Relaxed structures: Pm-3n Nb3Pt(100) on Pnma TlF3(101)

2 cells of Nb3Pt(100) on 1 of TlF3(101), with [01-1] along [010]; the film is strained by +4.2% and −4.7% in the plane and +0.6% along its normal. The learned potential PET-MAD placed the film on the substrate, for up to three pairs of terminations. DFT then relaxed up to 6 Å on each side of the interface, with the rest of the substrate held and the rest of the film rigid, and the same atoms of each slab alone.

The interface (60 F, 30 Nb, 10 Pt and 20 Tl atoms), relaxed in r2SCAN+rVV10:
120
Lattice="6.9568 0 0 0 7.6015 0 0 0 46.08" pbc="T T F"
F 1.743 5.573 7.032
F 1.743 1.903 7.549
F 3.818 0.1 7.765
F 6.635 0.088 7.767
Tl 1.744 3.792 8.409
Tl 1.747 7.294 8.441
F 3.977 2.928 8.739
F 6.458 2.92 8.738
F 0.318 5.335 9.107
F 3.161 5.345 9.112
Tl 5.226 0.915 9.221
Tl 5.22 4.47 9.704
F 0.49 0.592 10.126
F 2.992 0.591 10.124
F 5.22 6.551 10.262
F 1.737 3.131 10.51
F 5.212 2.053 11.058
F 1.734 6.143 11.46
F 3.94 4.55 11.566
F 6.495 4.546 11.567
Tl 1.74 0.606 12.019
Tl 1.74 4.16 12.4
F 3.951 7.5 12.624
F 6.482 7.501 12.627
F 0.459 2.311 12.736
F 3.019 2.311 12.736
Tl 5.218 5.632 13.009
Tl 5.218 1.586 13.322
F 0.459 5.236 13.852
F 3.019 5.236 13.852
F 5.218 3.652 13.972
F 1.739 0.139 14.198
F 5.218 6.755 14.861
F 1.739 3.242 15.087
F 3.938 1.658 15.208
F 6.497 1.658 15.208
Tl 1.739 5.308 15.738
Tl 1.739 1.261 16.051
F 3.938 4.583 16.323
F 6.497 4.583 16.323
F 0.459 7.013 16.429
F 3.019 7.013 16.429
Tl 5.218 2.733 16.701
Tl 5.218 6.288 17.014
F 0.459 2.337 17.544
F 3.019 2.337 17.544
F 5.218 0.753 17.665
F 1.739 4.841 17.89
F 5.218 3.856 18.554
F 1.739 0.343 18.78
F 3.938 6.36 18.9
F 6.497 6.36 18.9
Tl 1.739 2.409 19.43
Tl 1.739 5.964 19.743
F 6.461 1.945 20.078
F 2.994 4.096 20.136
Tl 5.318 0.051 20.205
F 3.853 1.633 20.452
F 0.467 4.306 20.603
Tl 5.104 3.667 20.737
F 0.455 7.269 21.093
F 5.027 5.81 21.418
F 1.576 2.052 21.706
F 2.338 5.928 21.98
F 6.111 3.564 22.729
F 5.712 0.545 22.758
F 3.496 3.696 22.758
Tl 1.336 4.071 22.826
Tl 0.932 0.384 23.154
F 0.443 5.866 23.831
Tl 4.637 5.891 23.887
F 2.85 0.188 24.02
F 1.03 2.375 24.218
Tl 4.544 2.112 24.378
F 6.842 0.373 25.588
F 2.603 4.068 25.677
F 4.635 0.934 27.003
F 4.996 3.537 26.973
F 0.184 5.603 26.969
F 2.505 6.476 26.966
Nb 3.329 4.663 27.355
Nb 6.307 7.401 27.363
Nb 5.662 3.235 28.94
Nb 3.987 1.231 28.966
Pt 1.341 2.234 28.988
Nb 0.516 5 28.99
Pt 4.824 6.037 29.025
Nb 2.169 7.079 28.977
Nb 6.571 0.355 30.036
Nb 3.073 4.121 30.026
Nb 2.21 1.28 31.504
Pt 4.823 2.243 31.481
Nb 0.479 3.197 31.498
Nb 5.683 5.088 31.49
Pt 1.343 6.041 31.48
Nb 3.958 6.985 31.488
Nb 3.07 4.123 32.749
Nb 6.572 0.358 32.75
Nb 3.957 1.285 34.056
Pt 1.344 2.242 34.058
Nb 5.687 3.198 34.054
Nb 0.479 5.086 34.056
Pt 4.822 6.043 34.058
Nb 2.208 6.999 34.054
Nb 6.56 0.34 35.393
Nb 3.082 4.141 35.393
Nb 2.193 1.26 36.595
Pt 4.821 2.241 36.588
Nb 0.489 3.216 36.594
Nb 5.671 5.061 36.595
Pt 1.343 6.042 36.588
Nb 3.968 7.017 36.594
Nb 6.558 0.337 38.064
Nb 3.079 4.138 38.064
Pt 1.339 2.24 39.02
Pt 4.817 6.041 39.02
Nb 3.937 1.343 39.079
Nb 5.711 3.156 39.077
Nb 0.458 5.144 39.079
Nb 2.232 6.957 39.077

The slab of Pnma TlF3(101) alone (60 F and 20 Tl atoms), relaxed in r2SCAN+rVV10:
80
Lattice="6.9568 0 0 0 7.6015 0 0 0 32" pbc="T T F"
F 1.743 5.573 6.655
F 1.743 1.903 7.173
F 3.818 0.1 7.389
F 6.635 0.088 7.39
Tl 1.744 3.792 8.032
Tl 1.747 7.294 8.064
F 3.977 2.928 8.362
F 6.458 2.92 8.362
F 0.318 5.335 8.731
F 3.161 5.345 8.736
Tl 5.226 0.915 8.845
Tl 5.22 4.47 9.327
F 0.49 0.592 9.75
F 2.992 0.591 9.748
F 5.22 6.551 9.885
F 1.737 3.131 10.134
F 5.212 2.053 10.682
F 1.734 6.143 11.083
F 3.94 4.55 11.19
F 6.495 4.546 11.191
Tl 1.74 0.606 11.643
Tl 1.74 4.16 12.024
F 3.951 7.5 12.248
F 6.482 7.501 12.25
F 0.459 2.311 12.36
F 3.019 2.311 12.36
Tl 5.218 5.632 12.632
Tl 5.218 1.586 12.945
F 0.459 5.236 13.475
F 3.019 5.236 13.475
F 5.218 3.652 13.596
F 1.739 0.139 13.822
F 5.218 6.755 14.485
F 1.739 3.242 14.711
F 3.938 1.658 14.832
F 6.497 1.658 14.832
Tl 1.739 5.308 15.362
Tl 1.739 1.261 15.675
F 3.938 4.583 15.947
F 6.497 4.583 15.947
F 0.459 7.013 16.052
F 3.019 7.013 16.052
Tl 5.218 2.733 16.325
Tl 5.218 6.288 16.638
F 0.459 2.337 17.168
F 3.019 2.337 17.168
F 5.218 0.753 17.288
F 1.739 4.841 17.514
F 5.218 3.856 18.177
F 1.739 0.343 18.403
F 3.938 6.36 18.524
F 6.497 6.36 18.524
Tl 1.739 2.409 19.054
Tl 1.739 5.964 19.367
F 3.938 1.721 19.642
F 6.498 1.718 19.644
F 0.478 4.112 19.749
F 3.001 4.112 19.749
Tl 5.215 7.469 19.97
Tl 5.221 3.432 20.358
F 0.458 7.092 20.798
F 3.01 7.098 20.798
F 5.21 5.499 20.919
F 1.736 1.958 21.323
F 5.213 0.918 21.855
F 1.741 5.104 22.077
F 3.966 3.445 22.239
F 6.483 3.439 22.244
Tl 1.734 7.197 22.641
Tl 1.758 3.149 23.137
F 3.776 6.323 23.245
F 6.617 6.282 23.218
F 0.48 1.108 23.63
F 2.985 1.148 23.626
Tl 5.216 0.266 23.943
Tl 5.235 4.374 23.911
F 0.353 3.98 24.595
F 3.17 3.996 24.599
F 5.229 2.183 24.759
F 5.218 6.129 25.319

The strained slab of Pm-3n Nb3Pt(100) alone (30 Nb and 10 Pt atoms), relaxed in r2SCAN+rVV10:
40
Lattice="6.9568 0 0 0 7.6015 0 0 0 25.6" pbc="T T F"
Nb 6.556 0.334 7.114
Nb 3.077 4.135 7.114
Pt 1.347 2.235 8.183
Pt 4.825 6.036 8.183
Nb 3.966 1.345 8.319
Nb 5.695 3.142 8.319
Nb 0.488 5.146 8.32
Nb 2.216 6.944 8.319
Nb 6.567 0.338 9.572
Nb 3.088 4.139 9.572
Nb 2.219 1.28 10.812
Nb 0.485 3.205 10.803
Nb 5.697 5.081 10.813
Nb 3.964 7.006 10.803
Pt 4.831 2.243 10.884
Pt 1.353 6.044 10.885
Nb 6.569 0.344 12.179
Nb 3.09 4.145 12.178
Nb 3.965 1.287 13.42
Pt 1.352 2.244 13.422
Nb 5.695 3.2 13.418
Nb 0.487 5.088 13.42
Pt 4.83 6.045 13.422
Nb 2.216 7.001 13.418
Nb 6.568 0.342 14.758
Nb 3.09 4.143 14.758
Nb 2.201 1.262 15.959
Pt 4.829 2.243 15.952
Nb 0.497 3.218 15.958
Nb 5.679 5.063 15.959
Pt 1.351 6.044 15.952
Nb 3.976 7.019 15.958
Nb 6.566 0.34 17.428
Nb 3.087 4.14 17.428
Nb 3.945 1.345 18.443
Pt 1.347 2.242 18.385
Nb 5.719 3.158 18.442
Nb 0.466 5.146 18.443
Pt 4.825 6.043 18.385
Nb 2.24 6.959 18.442

The interface (60 F, 30 Nb, 10 Pt and 20 Tl atoms), relaxed in r2SCAN+rVV10:
120
Lattice="6.9568 0 0 0 7.6015 0 0 0 44.8" pbc="T T F"
F 1.743 5.573 6.604
F 1.743 1.903 7.122
F 3.818 0.1 7.338
F 6.635 0.088 7.339
Tl 1.744 3.792 7.981
Tl 1.747 7.294 8.013
F 3.977 2.928 8.311
F 6.458 2.92 8.311
F 0.318 5.335 8.68
F 3.161 5.345 8.685
Tl 5.226 0.915 8.793
Tl 5.22 4.47 9.276
F 0.49 0.592 9.698
F 2.992 0.591 9.697
F 5.22 6.551 9.834
F 1.737 3.131 10.083
F 5.212 2.053 10.631
F 1.734 6.143 11.032
F 3.94 4.55 11.139
F 6.495 4.546 11.139
Tl 1.74 0.606 11.592
Tl 1.74 4.16 11.973
F 3.951 7.5 12.197
F 6.482 7.501 12.199
F 0.459 2.311 12.309
F 3.019 2.311 12.309
Tl 5.218 5.632 12.581
Tl 5.218 1.586 12.894
F 0.459 5.236 13.424
F 3.019 5.236 13.424
F 5.218 3.652 13.545
F 1.739 0.139 13.771
F 5.218 6.755 14.434
F 1.739 3.242 14.66
F 3.938 1.658 14.781
F 6.497 1.658 14.781
Tl 1.739 5.308 15.311
Tl 1.739 1.261 15.623
F 3.938 4.583 15.896
F 6.497 4.583 15.896
F 0.459 7.013 16.001
F 3.019 7.013 16.001
Tl 5.218 2.733 16.273
Tl 5.218 6.288 16.587
F 0.459 2.337 17.116
F 3.019 2.337 17.116
F 5.218 0.753 17.237
F 1.739 4.841 17.463
F 5.218 3.856 18.126
F 1.739 0.343 18.352
F 3.938 6.36 18.473
F 6.497 6.36 18.473
Tl 1.739 2.409 19.003
Tl 1.739 5.964 19.316
F 3.981 1.677 19.677
F 6.513 1.663 19.714
F 0.463 4.099 19.744
F 3.01 4.101 19.774
Tl 5.173 7.433 20.003
Tl 5.259 3.376 20.314
F 0.323 6.992 20.697
F 3.022 7.025 20.746
F 5.232 5.422 20.935
F 1.879 1.979 21.165
F 5.326 0.602 22.233
F 1.411 5.22 22.214
F 6.68 3.148 22.26
F 4.058 3.477 22.258
Tl 1.473 0.012 22.625
Tl 1.935 3.339 22.912
Tl 5.812 5.146 23.328
F 3.46 6.546 23.312
F 2.874 1.858 24.166
Tl 4.684 0.402 24.352
F 0.98 3.878 24.947
F 0.376 1.27 24.951
F 5.311 2.938 24.999
F 3.478 4.746 25.092
F 1.424 6.521 25.164
F 5.818 5.15 26.274
Nb 0.24 1.149 26.826
Nb 5.485 3.054 26.892
Nb 3.76 5.032 26.938
Nb 2.019 6.902 26.909
Pt 4.564 0.307 27.109
Pt 1.276 3.805 27.094
Nb 2.909 2.133 28.102
Nb 6.496 6.044 28.111
Pt 4.679 4.059 29.448
Pt 1.188 0.27 29.493
Nb 5.528 1.226 29.523
Nb 0.327 3.091 29.497
Nb 2.02 5.048 29.45
Nb 3.81 6.89 29.53
Nb 2.936 2.184 30.721
Nb 6.39 5.951 30.707
Pt 4.658 0.262 32.059
Nb 0.317 1.218 32.058
Nb 5.521 3.103 32.06
Pt 1.179 4.063 32.059
Nb 3.795 5.019 32.058
Nb 2.042 6.904 32.06
Nb 2.919 2.16 33.311
Nb 6.397 5.961 33.311
Pt 1.178 0.262 34.611
Pt 4.657 4.063 34.611
Nb 5.521 1.22 34.66
Nb 0.313 3.107 34.658
Nb 2.042 5.021 34.66
Nb 3.791 6.907 34.658
Nb 2.918 2.16 35.91
Nb 6.396 5.961 35.91
Nb 0.31 1.186 37.14
Nb 5.525 3.129 37.14
Nb 3.789 4.987 37.14
Nb 2.046 6.93 37.14
Pt 4.657 0.257 37.24
Pt 1.179 4.058 37.24
Nb 2.916 2.153 38.337
Nb 6.395 5.954 38.337

The strained slab of Pm-3n Nb3Pt(100) alone (30 Nb and 10 Pt atoms), relaxed in r2SCAN+rVV10:
40
Lattice="6.9568 0 0 0 7.6015 0 0 0 25.6" pbc="T T F"
Nb 0.064 1.232 7.128
Nb 5.329 3.222 7.098
Nb 3.542 5.032 7.128
Nb 1.851 7.023 7.098
Pt 4.435 0.325 7.234
Pt 0.956 4.125 7.234
Nb 2.701 2.224 8.132
Nb 6.18 6.024 8.132
Pt 0.963 0.323 9.58
Pt 4.441 4.123 9.58
Nb 5.297 1.307 9.65
Nb 0.099 3.147 9.65
Nb 1.818 5.107 9.65
Nb 3.578 6.947 9.65
Nb 2.697 2.226 10.841
Nb 6.176 6.026 10.841
Pt 4.438 0.326 12.177
Nb 0.097 1.282 12.176
Nb 5.301 3.166 12.178
Pt 0.96 4.127 12.177
Nb 3.575 5.083 12.176
Nb 1.823 6.967 12.178
Nb 2.699 2.224 13.429
Nb 6.177 6.025 13.429
Pt 0.958 0.326 14.729
Pt 4.437 4.127 14.729
Nb 5.301 1.284 14.778
Nb 0.093 3.171 14.776
Nb 1.822 5.085 14.778
Nb 3.571 6.971 14.776
Nb 2.698 2.224 16.028
Nb 6.177 6.024 16.028
Nb 0.091 1.25 17.257
Nb 5.305 3.193 17.258
Nb 3.569 5.051 17.257
Nb 1.827 6.994 17.258
Pt 4.437 0.321 17.358
Pt 0.959 4.121 17.358
Nb 2.696 2.216 18.455
Nb 6.175 6.017 18.455
